Relaxed point defects in Cu2CdSnSeS3 (Cm)

Each is one defect in a periodic cell, named by the atoms that it adds and removes. Nearby atoms may have rearranged, and its site needn't be the most stable one. Unless it was free, the lattice is the bulk crystal's, which may come from another functional.

Cd in place of one Se atom (Cd7Cu12S18Se5Sn6, charge -5, atomic moments summing to 0.7 μB), loosely relaxed in r2SCAN:
48
Lattice="3.9577 -7.9866 -5.5176 4.0259 -7.9866 5.5165 -7.9836 -7.9866 0.0011" pbc="T T T"
S 1.865 -9.942 -4.356
S -2.186 -13.99 -4.19
Sn -2.066 -11.953 -2.89
Cd 2.068 -11.946 -2.828
Cd 1.862 -4.138 -2.765
Sn 1.942 -8.061 -2.696
Cd -2.221 -15.989 -2.435
S -0.262 -8.001 -1.455
Se -0.267 -20.025 -1.402
S -3.964 -11.808 -1.352
S 0.122 -15.971 -1.317
Se 4.036 -16.047 -1.313
Se -0.078 -11.925 -1.287
S 3.924 -12.065 -1.155
Se -4.207 -7.96 -1.238
Se -0.192 -3.962 -1.209
Cd 3.858 -7.999 -0.623
Cu -0.001 -17.954 -0.182
Cu 0.142 -14.051 -0.059
Cu 0.023 -9.785 -0.056
Cu 0.049 -6.155 -0.146
Cu -0.071 -22.009 0.04
Cu 3.945 -18.114 0.007
Cu 3.987 -13.988 0.036
Cu -3.633 -13.457 0.094
Cu -3.997 -10.018 0.099
Cu -0.002 -1.889 0.11
Cu 4.265 -10.457 0.293
Cu -4.068 -6.048 0.264
S 2.293 -6.252 0.594
S 2.214 -9.663 0.683
S 1.919 -18.038 1.111
S 5.906 -14.112 1.208
S 2.025 -13.929 1.179
S -1.751 -13.8 1.178
S -1.954 -9.925 1.205
S -5.982 -9.752 1.238
S -1.943 -6.084 1.192
S -1.781 -18.09 1.251
Sn 1.642 -4.094 2.329
Cd 2.137 -7.923 2.519
Sn -2.241 -15.929 2.628
Cd 1.768 -15.946 2.573
Sn 1.648 -11.75 2.614
Sn -1.957 -7.995 2.687
Cd -1.954 -11.929 2.89
S 3.863 -7.973 4.372
S -0.1 -12.155 4.545

Cd in place of one Sn atom (Cd7Cu12S18Se6Sn5, charge -2), loosely relaxed in r2SCAN:
48
Lattice="3.9577 -7.9866 -5.5176 4.0259 -7.9866 5.5165 -7.9836 -7.9866 0.0011" pbc="T T T"
S -2.042 -13.923 -4.374
S 1.975 -9.93 -4.334
Cd 2.048 -12.08 -2.919
Sn 1.957 -7.998 -2.853
Cd -1.872 -15.981 -2.812
Sn -2.017 -12.01 -2.833
S -3.947 -12.002 -1.323
Se -0.02 -11.991 -1.259
S 4.039 -11.981 -1.298
S 0.054 -7.979 -1.325
Se 3.943 -7.98 -1.26
Se -0.047 -3.96 -1.267
Se -0.054 -19.963 -1.234
S 0 -15.978 -1.218
Se 3.971 -15.968 -1.19
Se -4.043 -7.985 -1.244
Cu -0.004 -22.092 0.006
Cu 4.013 -18.065 0.006
Cu 0.008 -17.858 0.035
Cu -0.023 -14.094 0.027
Cu -3.993 -13.872 0.016
Cu 3.973 -13.879 0.001
Cu -3.999 -10.123 0.018
Cu 3.985 -10.1 0.003
Cu 0.007 -9.868 -0.007
Cu 0.001 -6.106 -0.005
Cu -3.986 -5.857 0.003
Cu 0.008 -1.867 0.017
S -1.999 -9.967 1.07
S 1.987 -10.045 1.14
S -1.997 -6.02 1.068
S 1.979 -5.918 1.145
S 1.997 -18.078 1.157
S -2.028 -17.908 1.17
S 5.98 -14.052 1.161
S -2.032 -14.04 1.192
S 1.968 -13.882 1.159
S -5.997 -10.06 1.16
Cd -1.926 -19.98 2.647
Cd 2.061 -15.982 2.628
Cd -1.942 -11.893 2.605
Sn -2 -15.975 2.674
Sn 1.962 -11.96 2.679
Cd -2.021 -7.995 2.663
Cd 1.986 -7.988 2.702
Sn 1.985 -4.001 2.68
S -3.91 -15.975 4.198
S 0.053 -11.957 4.202

Sn in place of one S atom (Cd6Cu12S17Se6Sn7, charge -2), loosely relaxed in r2SCAN:
48
Lattice="3.9577 -7.9866 -5.5176 4.0259 -7.9866 5.5165 -7.9836 -7.9866 0.0011" pbc="T T T"
Sn -1.934 -13.852 -4.689
S 1.9 -9.945 -4.34
Cd -2.241 -15.965 -3.01
Cd 2.06 -12.009 -2.797
Sn -2.07 -11.89 -2.828
Sn 1.913 -8.061 -2.761
S -0.095 -16.098 -1.358
Se 3.9 -15.939 -1.295
S 4.098 -11.973 -1.336
Se -4.021 -7.943 -1.284
Se -0.033 -4.062 -1.322
Se -0.049 -11.954 -1.209
S -3.958 -11.823 -1.208
S 0.008 -8.015 -1.242
Se 3.874 -7.926 -1.138
Se 0.371 -20.363 -0.696
Cu -3.638 -5.745 -0.156
Cu -0.089 -14.169 -0.107
Cu 3.976 -18.033 -0.013
Cu 3.926 -13.832 -0.039
Cu -3.976 -13.733 0.043
Cu 4.027 -10.127 -0.037
Cu 0.108 -6.121 0.029
Cu -0.136 -1.976 -0.039
Cu -0.292 -22.59 0.075
Cu 0.097 -17.958 0.064
Cu -4.076 -9.975 0.106
Cu -0.087 -9.892 0.075
S -6.154 -10.017 1.035
S -1.977 -17.944 1.113
S 1.896 -13.851 1.077
S 1.992 -9.99 1.07
S 2.062 -17.837 1.233
S -2.012 -14.055 1.16
S 5.822 -14.135 1.228
S -2.076 -9.963 1.231
S -1.875 -6.085 1.161
S 2.02 -5.76 1.183
Sn 2.05 -11.902 2.549
Cd 1.949 -7.866 2.491
Sn -1.999 -16.02 2.642
Cd -1.827 -19.994 2.668
Cd 2.087 -15.81 2.666
Sn -2.106 -8.001 2.695
Cd -1.965 -12.044 2.774
Sn -5.666 -11.766 2.8
S 3.957 -8.184 4.026
S 0.212 -11.865 4.12

Sn in place of one S atom (Cd6Cu12S17Se6Sn7, charge -1, atomic moments summing to 0.7 μB), loosely relaxed in r2SCAN:
48
Lattice="3.9577 -7.9866 -5.5176 4.0259 -7.9866 5.5165 -7.9836 -7.9866 0.0011" pbc="T T T"
Sn -2.031 -13.915 -4.702
S 1.899 -9.931 -4.335
Cd -2.078 -16.044 -2.957
Cd 2.053 -11.988 -2.792
Sn -2.007 -11.89 -2.841
Sn 1.919 -8.045 -2.766
Sn -1.766 -19.782 -2.701
S -0.046 -16.091 -1.308
Se 3.902 -15.931 -1.278
S 4.071 -11.962 -1.315
S -3.921 -11.877 -1.262
Se -4.033 -7.989 -1.285
Se -0.033 -4.06 -1.293
Se -0.036 -11.944 -1.19
S 0.037 -7.989 -1.209
Se 3.923 -7.917 -1.201
Se 0.377 -20.305 -0.77
Cu -3.66 -5.836 -0.267
Cu -0.44 -22.471 -0.136
Cu -0.066 -14.145 -0.091
Cu 3.965 -18.026 0.009
Cu -4.006 -13.76 0.026
Cu 3.928 -13.826 -0.021
Cu 4.014 -10.082 -0.049
Cu -0.123 -1.988 0.001
Cu 0.095 -17.956 0.091
Cu -4.058 -10.044 0.069
Cu -0.059 -9.88 0.086
Cu 0.045 -6.091 0.092
S -6.117 -10.053 1.032
S -1.984 -17.93 1.119
S -2.023 -14.056 1.134
S 1.904 -13.842 1.114
S 2.005 -9.993 1.101
S 5.828 -14.104 1.234
S -2.068 -9.948 1.21
S -1.965 -6.079 1.189
S 2.005 -5.776 1.187
S 2.057 -17.829 1.256
Cd 1.947 -7.873 2.513
Sn -2.022 -16 2.626
Sn 2.057 -11.901 2.59
Cd -1.844 -19.966 2.678
Cd 2.126 -15.797 2.693
Cd -1.924 -12.04 2.706
Sn -2.084 -8.015 2.708
S 3.966 -8.209 4.048
S 0.184 -11.869 4.154

Sn in place of one Se atom (Cd6Cu12S18Se5Sn7, charge -2), loosely relaxed in r2SCAN:
48
Lattice="3.9577 -7.9866 -5.5176 4.0259 -7.9866 5.5165 -7.9836 -7.9866 0.0011" pbc="T T T"
S -2.094 -13.905 -4.401
S 1.914 -9.884 -4.389
Sn -2.058 -12 -2.885
Cd 2.012 -11.922 -2.893
Cd -2.087 -16.004 -2.831
Sn 2.069 -7.999 -2.733
S 0.091 -15.976 -1.382
S -0.049 -7.996 -1.365
Se -0.144 -19.95 -1.304
Se 4.045 -15.997 -1.308
Se -0.081 -11.97 -1.271
S -3.929 -11.85 -1.325
Se -0.104 -3.997 -1.271
S 3.928 -12.057 -1.228
Se -4.055 -7.953 -1.236
Sn -3.936 -15.957 -0.896
Cu -0.005 -17.845 -0.063
Cu -0.054 -22.07 -0.044
Cu 3.964 -18.058 0.026
Cu 0.009 -14.114 -0.046
Cu 3.971 -13.942 0.034
Cu -3.89 -13.644 0.014
Cu 0.06 -9.839 -0.007
Cu 0.055 -6.132 -0.03
Cu -0.035 -1.887 -0.019
Cu 4.079 -10.251 0.089
Cu -3.953 -10.046 0.074
Cu -3.992 -5.907 0.067
S 2.082 -5.871 1.046
S 1.952 -18.052 1.124
S 5.946 -14.087 1.128
S 1.961 -13.948 1.127
S 2.049 -10.116 1.094
S -5.998 -10.039 1.077
S -1.915 -17.959 1.231
S -1.927 -14 1.203
S -1.955 -9.909 1.171
S -1.962 -6.055 1.152
Cd 2.115 -7.982 2.481
Cd 2.017 -15.992 2.617
Sn 1.827 -3.981 2.636
Sn -2.006 -15.974 2.675
Cd 6.029 -12.096 2.678
Cd -1.946 -11.95 2.727
Sn 1.859 -12.005 2.687
Sn -1.946 -7.973 2.672
S -3.942 -15.97 4.17
S 0.005 -11.992 4.336

Sn in place of one Se atom (Cd6Cu12S18Se5Sn7, charge -1, atomic moments summing to 0.6 μB), loosely relaxed in r2SCAN:
48
Lattice="3.9577 -7.9866 -5.5176 4.0259 -7.9866 5.5165 -7.9836 -7.9866 0.0011" pbc="T T T"
S -2.066 -13.902 -4.416
S 1.904 -9.892 -4.407
Cd -2.082 -16.002 -2.852
Sn -2.045 -12.007 -2.889
Cd 1.99 -11.934 -2.92
Sn 2.059 -8.003 -2.77
S 0.089 -15.967 -1.385
S -0.032 -7.993 -1.366
Se -0.117 -19.953 -1.27
Se 3.999 -15.97 -1.293
Se -0.074 -11.971 -1.268
S 3.966 -11.974 -1.292
S -3.935 -11.941 -1.335
Se -0.075 -3.991 -1.263
Se -4.037 -7.97 -1.246
Sn -3.919 -15.963 -0.898
Cu 0.009 -17.829 -0.065
Cu 0.008 -14.11 -0.053
Cu -0.045 -22.074 -0.012
Cu 3.963 -18.079 -0.019
Cu 3.955 -13.874 -0.013
Cu -3.971 -10.086 0.014
Cu 0.027 -9.843 -0.021
Cu 0.042 -6.134 -0.037
Cu -3.991 -5.898 0.038
Cu -0.036 -1.883 -0.009
Cu -3.915 -13.639 0.151
Cu 4.056 -10.293 0.209
S 1.966 -18.065 1.111
S 5.926 -14.082 1.113
S 1.959 -13.927 1.127
S -5.995 -10.059 1.067
S -1.972 -6.054 1.137
S 2.009 -5.86 1.133
S -1.916 -17.937 1.219
S -1.922 -14.008 1.215
S 1.973 -10.131 1.166
S -1.985 -9.906 1.151
Cd 2.04 -16.005 2.606
Cd 2.094 -7.984 2.552
Sn -2.009 -15.973 2.695
Cd 6.036 -12.092 2.652
Sn 1.932 -12.037 2.698
Cd -1.953 -11.927 2.702
Sn -1.955 -7.971 2.656
Sn 1.902 -3.94 2.658
S -3.933 -15.967 4.191
S 0.051 -12 4.251

Sn in place of one Cu atom (Cd6Cu11S18Se6Sn7, charge +3), loosely relaxed in r2SCAN:
48
Lattice="3.9577 -7.9866 -5.5176 4.0259 -7.9866 5.5165 -7.9836 -7.9866 0.0011" pbc="T T T"
S 1.923 -9.923 -4.381
S -1.906 -13.905 -4.269
Cd 2.002 -12.004 -2.882
Cd -1.95 -16.105 -2.778
Sn 1.942 -8.107 -2.767
Sn -2.033 -11.861 -2.749
Se -0.043 -19.795 -1.343
S 0.066 -15.956 -1.283
S -3.965 -11.987 -1.293
S 4.015 -11.963 -1.306
S 0.027 -7.995 -1.287
Se 3.933 -15.973 -1.231
Se -0.031 -11.97 -1.204
Se -4.037 -8.005 -1.225
Se 3.944 -7.961 -1.225
Se -0.06 -4.006 -1.224
Sn 0.018 -22.005 -0.053
Cu 3.981 -18.093 -0.004
Cu 0.011 -14.079 0.019
Cu -3.983 -13.853 0.007
Cu 3.93 -13.847 -0.04
Cu -3.999 -10.115 0.005
Cu 3.973 -10.091 -0.016
Cu 0.009 -9.865 0.034
Cu -0.015 -6.131 0.014
Cu -3.94 -5.9 -0.039
Cu -0.03 -1.939 0.047
Cu 0.01 -17.78 0.08
S 1.997 -18.041 1.144
S -2.032 -17.898 1.12
S -2.013 -14.045 1.129
S -6.001 -10.071 1.128
S 1.997 -10.095 1.132
S -2.024 -9.885 1.129
S 1.99 -5.942 1.11
S 5.864 -14.046 1.189
S 1.983 -13.902 1.16
S -2.008 -6.076 1.151
Cd -1.785 -11.96 2.548
Sn -1.885 -15.97 2.6
Cd 2.069 -15.962 2.647
Cd 1.936 -8.024 2.564
Sn 1.856 -4.028 2.589
Cd -1.948 -19.869 2.713
Sn 1.991 -11.989 2.684
Sn -2.001 -7.989 2.676
S 4.056 -8.116 4.142
S 0.085 -11.98 4.223

Sn in place of one Cu atom (Cd6Cu11S18Se6Sn7, charge +1), loosely relaxed in r2SCAN:
48
Lattice="3.9577 -7.9866 -5.5176 4.0259 -7.9866 5.5165 -7.9836 -7.9866 0.0011" pbc="T T T"
S 1.952 -9.826 -4.367
S -1.62 -13.822 -4.213
Cd 2 -11.953 -2.93
Cd -1.931 -15.977 -2.81
Sn -1.962 -11.875 -2.78
Sn 1.828 -7.982 -2.757
Se -0.038 -20.008 -1.256
S 0.074 -16.005 -1.271
Se 3.949 -15.948 -1.271
S -3.924 -11.953 -1.326
S 4.008 -11.942 -1.341
Se 3.913 -7.948 -1.275
Se 0.001 -11.941 -1.208
Se -4.076 -7.968 -1.243
S -0.027 -8.05 -1.209
Se -0.097 -4 -1.159
Cu 3.763 -13.826 -0.12
Cu -3.774 -5.826 -0.114
Cu 4.016 -18.046 0.006
Cu 0.071 -17.89 0.015
Cu -0.046 -14.091 -0.047
Cu -3.976 -13.84 -0.048
Cu -4.004 -10.088 -0.002
Cu 4.011 -10.077 -0.018
Cu 0.061 -6.137 0.002
Cu -0.04 -9.905 0.103
Cu 0.015 -1.887 0.065
Sn -0.044 -22.374 0.231
S -1.962 -17.954 1.06
S -2.025 -14.046 1.098
S 2.004 -10.104 1.098
S 2.031 -5.884 1.108
S 2.032 -18.01 1.154
S 1.862 -13.901 1.168
S -5.981 -10.04 1.176
S -2.053 -9.923 1.185
S -1.91 -6.073 1.154
S 5.457 -13.963 1.393
Sn -1.906 -16.01 2.523
Cd 1.944 -8.001 2.493
Cd -1.877 -12.021 2.624
Cd 2.058 -15.94 2.67
Sn 2.009 -11.974 2.669
Sn -2.014 -7.987 2.674
Sn 1.953 -4.007 2.659
Cd -1.976 -19.856 2.757
S 4.07 -8.308 3.871
S 0.098 -11.915 4.192

Sn in place of one Cu atom (Cd6Cu11S18Se6Sn7, charge +2, atomic moments summing to 0.8 μB), loosely relaxed in r2SCAN:
48
Lattice="3.9577 -7.9866 -5.5176 4.0259 -7.9866 5.5165 -7.9836 -7.9866 0.0011" pbc="T T T"
S 1.927 -9.903 -4.375
S -1.745 -13.878 -4.202
Cd 2.007 -11.991 -2.888
Cd -1.943 -16.063 -2.781
Sn 1.898 -8.067 -2.77
Sn -1.995 -11.874 -2.75
Se -0.034 -19.772 -1.378
Se 3.935 -15.977 -1.254
S 0.072 -15.95 -1.274
S -3.944 -11.978 -1.3
S 4.02 -11.97 -1.313
S 0.005 -8.021 -1.261
Se -0.011 -11.947 -1.194
Se -4.056 -7.983 -1.228
Se 3.927 -7.966 -1.237
Se -0.075 -4.025 -1.203
Cu 3.857 -13.861 -0.058
Cu -3.866 -5.86 -0.054
Sn 0.007 -22.067 0.01
Cu 3.986 -18.083 0
Cu -0.014 -14.069 0.002
Cu -3.979 -13.852 -0.008
Cu -4.008 -10.103 0
Cu 3.987 -10.098 -0.013
Cu 0.018 -6.147 0.017
Cu -0.029 -1.935 0.041
Cu 0.029 -17.788 0.068
Cu -0.002 -9.871 0.065
S -2.004 -17.937 1.104
S -2.02 -14.064 1.121
S 2.001 -10.103 1.125
S -6.011 -10.043 1.129
S -2.034 -9.887 1.135
S 2.006 -5.914 1.112
S 2.006 -18.036 1.153
S 1.931 -13.906 1.17
S -1.957 -6.076 1.16
S 5.688 -14.035 1.281
Cd -1.813 -11.98 2.546
Cd 1.945 -8.012 2.536
Sn -1.911 -16.007 2.578
Sn 1.886 -3.998 2.599
Cd -1.957 -19.887 2.734
Cd 2.059 -15.962 2.658
Sn 2 -11.986 2.682
Sn -2.012 -7.991 2.676
S 4.054 -8.223 4.02
S 0.085 -11.957 4.203

Sn in place of one Cd atom (Cd5Cu12S18Se6Sn7, charge +2), loosely relaxed in r2SCAN:
48
Lattice="3.9577 -7.9866 -5.5176 4.0259 -7.9866 5.5165 -7.9836 -7.9866 0.0011" pbc="T T T"
S 1.941 -9.922 -4.39
S -2.051 -13.963 -4.323
Sn -1.951 -15.985 -2.85
Cd 2.028 -11.991 -2.887
Sn 1.903 -7.99 -2.914
Sn -2.064 -11.925 -2.779
S 0.025 -15.959 -1.315
S -3.986 -11.979 -1.278
S 4.029 -11.97 -1.31
Se -4.048 -7.986 -1.251
S 0.07 -7.997 -1.304
Se 3.976 -7.98 -1.277
Se -0.016 -19.945 -1.225
Se 3.918 -15.963 -1.223
Se -0.04 -11.98 -1.242
Se -0.045 -3.997 -1.239
Cu 0.021 -22.071 0.001
Cu 3.978 -18.098 -0.005
Cu -0.001 -17.831 0.015
Cu 0.016 -14.093 0.017
Cu -3.992 -13.868 0.032
Cu 4.001 -13.845 0.001
Cu -4.036 -10.084 0.015
Cu 3.977 -10.111 0.025
Cu -0.008 -9.88 0.003
Cu -0.018 -6.123 -0.005
Cu -4.013 -5.894 0.008
Cu -0.004 -1.897 0
S 1.982 -18.057 1.141
S -2.014 -17.883 1.143
S -2.003 -14.073 1.147
S 5.989 -14.041 1.125
S 1.997 -13.901 1.147
S 1.974 -10.059 1.142
S -2.026 -9.923 1.13
S -2.021 -6.068 1.131
S 1.97 -5.918 1.127
S -6.021 -10.015 1.187
Cd -1.945 -19.959 2.633
Cd -1.909 -11.997 2.629
Sn -1.95 -7.991 2.613
Sn -2.008 -15.98 2.682
Cd 2.066 -15.969 2.652
Sn 1.98 -11.979 2.681
Cd 2.053 -8 2.659
Sn 2.002 -4.066 2.728
S -3.913 -15.972 4.214
S 0.07 -11.991 4.218

Cd in place of one Cu atom (Cd13Cu23S36Se12Sn12, charge +1), relaxed in r2SCAN:
96
Lattice="-12.0095 0 -5.5154 0.0683 -7.9866 11.0342 0.0683 7.9866 11.0342" pbc="T T T"
Cd -9.954 -0.079 -2.799
S -7.93 -0.005 -1.282
Se -4.053 -0.003 -1.251
Cu -7.949 -1.884 0.015
Cu -8.017 1.875 -0.002
S -9.977 -1.896 1.124
S -6.029 2.078 1.15
S -5.98 -2.084 1.168
S -9.997 1.911 1.162
Cd -9.842 -3.98 2.562
Cd -5.973 0.004 2.635
Cd -9.945 3.987 2.646
Sn -2.051 -0.059 2.731
Sn -10.007 -0.005 2.683
S -7.9 -4.003 4.206
S -11.916 0.021 4.205
S -3.968 -0.009 4.224
S -7.934 3.991 4.21
Se -4.006 -3.999 4.278
Se -8.027 0.001 4.28
Se -0.047 0.01 4.293
Se -4.069 3.971 4.307
Cu -7.857 -5.879 5.51
Cu -7.952 -2.117 5.494
Cu 0.034 -2.118 5.511
Cu -3.988 -1.889 5.513
Cu -11.917 1.873 5.536
Cu -3.98 1.852 5.543
Cu -7.938 2.118 5.516
Cu 0.026 2.12 5.545
Cu -7.966 5.861 5.516
Cu -11.916 -1.794 5.581
S -1.981 -2.065 6.643
S -5.904 -6.071 6.682
S -9.932 -2.07 6.678
S -5.975 -1.923 6.669
S -5.971 1.907 6.688
S -9.933 2.075 6.669
S -1.981 2.068 6.67
S -9.957 5.895 6.681
S -5.974 6.068 6.665
S -9.776 -5.922 6.796
Sn -2.034 -3.983 8.143
Cd -5.915 -3.989 8.154
Cd -9.89 0.018 8.171
Sn -5.975 -0.013 8.206
Cd -1.925 -0.002 8.159
Sn -9.959 3.977 8.208
Cd -5.912 3.995 8.156
Sn -1.995 3.983 8.194
Sn -9.946 -3.941 8.254
S -11.873 -4.001 9.747
S -3.892 -3.986 9.727
Se 0.034 -3.791 9.654
S -7.877 -0.005 9.736
S -11.87 3.993 9.727
S -3.897 3.985 9.725
Se -7.96 -3.993 9.814
Se -3.986 -0.004 9.798
Se -7.973 3.996 9.801
Se -0.007 3.967 9.786
Cd 0.065 -6.064 10.973
Cu -3.992 -5.869 10.998
Cu -11.896 -2.119 11.046
Cu -3.897 -2.114 11.039
Cu -7.87 -1.882 11.043
Cu -7.871 1.879 11.033
Cu -11.87 2.112 11.023
Cu -3.887 2.112 11.036
Cu -3.944 5.865 11.012
Cu 0.043 6.035 11.082
S -5.895 -2.073 12.196
S -9.891 -1.939 12.166
S -1.918 -1.909 12.201
S -9.891 1.91 12.165
S -1.911 1.914 12.187
S -5.895 2.07 12.183
S -1.96 6.061 12.183
S -2.102 -6.053 12.313
Sn -5.961 -3.994 13.714
Sn -9.873 -0.021 13.663
Cd -5.86 0.006 13.681
Sn -1.943 0.013 13.725
Sn -5.917 3.979 13.716
Cd -1.874 3.981 13.675
Cd -1.918 -3.917 13.759
S -11.854 -0.196 15.111
Se -7.938 -0.004 15.312
S -3.849 0.003 15.251
Se 0.047 -0.006 15.316
Cu -3.92 -1.884 16.53
Cu -3.85 1.878 16.552
S -1.913 -2.113 17.667
S -1.861 2.074 17.684
Cd -1.923 -0.028 19.105
Sn -5.912 -0.007 19.229

One Cu vacancy (Cd12Cu23S36Se12Sn12, charge -1), relaxed in r2SCAN:
95
Lattice="-12.0095 0 -5.5154 0.0683 -7.9866 11.0342 0.0683 7.9866 11.0342" pbc="T T T"
Cd -10.002 0.078 -2.926
S -7.981 -0.004 -1.324
Se -4.066 0.019 -1.24
Cu -7.999 -1.88 -0.014
Cu -8.019 1.877 -0.019
S -5.994 -2.071 1.137
S -10.014 1.909 1.145
S -9.989 -1.941 1.163
S -6.037 2.078 1.159
Cd -5.94 0.004 2.642
Cd -9.943 3.99 2.63
Cd -10.019 -3.998 2.707
Sn -10.008 -0.01 2.67
Sn -2.045 0.029 2.658
S -7.926 -3.999 4.208
S -11.907 -0.017 4.209
S -3.934 -0.017 4.214
S -7.926 3.996 4.206
Se -4.031 -3.992 4.28
Se -8.019 -0.001 4.27
Se -0.049 -0.007 4.257
Se -4.01 3.999 4.266
Cu -7.941 -2.124 5.516
Cu 0.034 -2.12 5.506
Cu -11.906 -1.948 5.451
Cu -3.924 -1.883 5.536
Cu -3.982 1.88 5.488
Cu -7.945 2.117 5.514
Cu 0.002 2.11 5.492
Cu -7.963 5.88 5.511
Cu -11.939 6.121 5.484
Cu -7.922 -5.859 5.562
S -5.922 -6.082 6.677
S -9.925 -5.856 6.651
S -9.937 -2.072 6.675
S -1.949 -2.084 6.69
S -5.948 -1.918 6.661
S -5.964 1.913 6.673
S -9.95 2.077 6.671
S -1.992 2.072 6.657
S -9.958 5.924 6.674
S -5.958 6.063 6.661
Sn -9.949 -4.009 8.184
Cd -5.91 -3.998 8.156
Sn -1.944 -3.984 8.247
Cd -9.901 -0.001 8.163
Sn -5.976 -0.007 8.198
Cd -1.912 0.004 8.153
Sn -9.972 4.004 8.194
Cd -5.913 3.994 8.16
Sn -1.985 3.99 8.186
S -11.868 -3.993 9.712
S -3.898 -3.984 9.728
S -7.877 0.001 9.738
S -11.874 3.979 9.734
S -3.888 3.998 9.725
Se -7.973 -3.984 9.801
Se -3.982 0.002 9.793
Se -7.986 3.978 9.796
Se -0.002 3.982 9.787
Se -0.029 -4.105 9.868
Cu -11.885 -2.124 11.032
Cu -3.883 -2.113 11.047
Cu -7.877 -1.877 11.049
Cu 0.069 1.867 11.022
Cu -3.893 2.119 11.037
Cu -3.905 5.883 11.033
Cu -3.952 -5.839 11.083
Cu -7.906 1.865 11.064
Cu -11.877 2.113 11.068
S -1.97 -6.097 12.173
S -5.894 -2.075 12.196
S -9.89 -1.922 12.186
S -1.895 -1.934 12.182
S -9.896 1.909 12.223
S -1.916 1.909 12.203
S -5.9 2.083 12.188
S -1.924 6.068 12.191
Cd -1.87 -4.057 13.637
Sn -5.943 -3.994 13.721
Sn -9.967 -0.026 13.741
Cd -5.881 0.005 13.682
Sn -1.943 -0.025 13.717
Sn -5.954 4.008 13.712
Cd -1.888 4.006 13.682
S -11.82 0.019 15.256
Se -7.947 0.01 15.312
S -3.853 -0.001 15.25
Se 0.042 0.002 15.32
Cu -3.861 -1.881 16.567
Cu -3.847 1.88 16.563
S -1.876 -2.068 17.713
S -1.88 2.09 17.728
Sn -5.91 -0.013 19.241
Cd -1.804 0.011 19.239
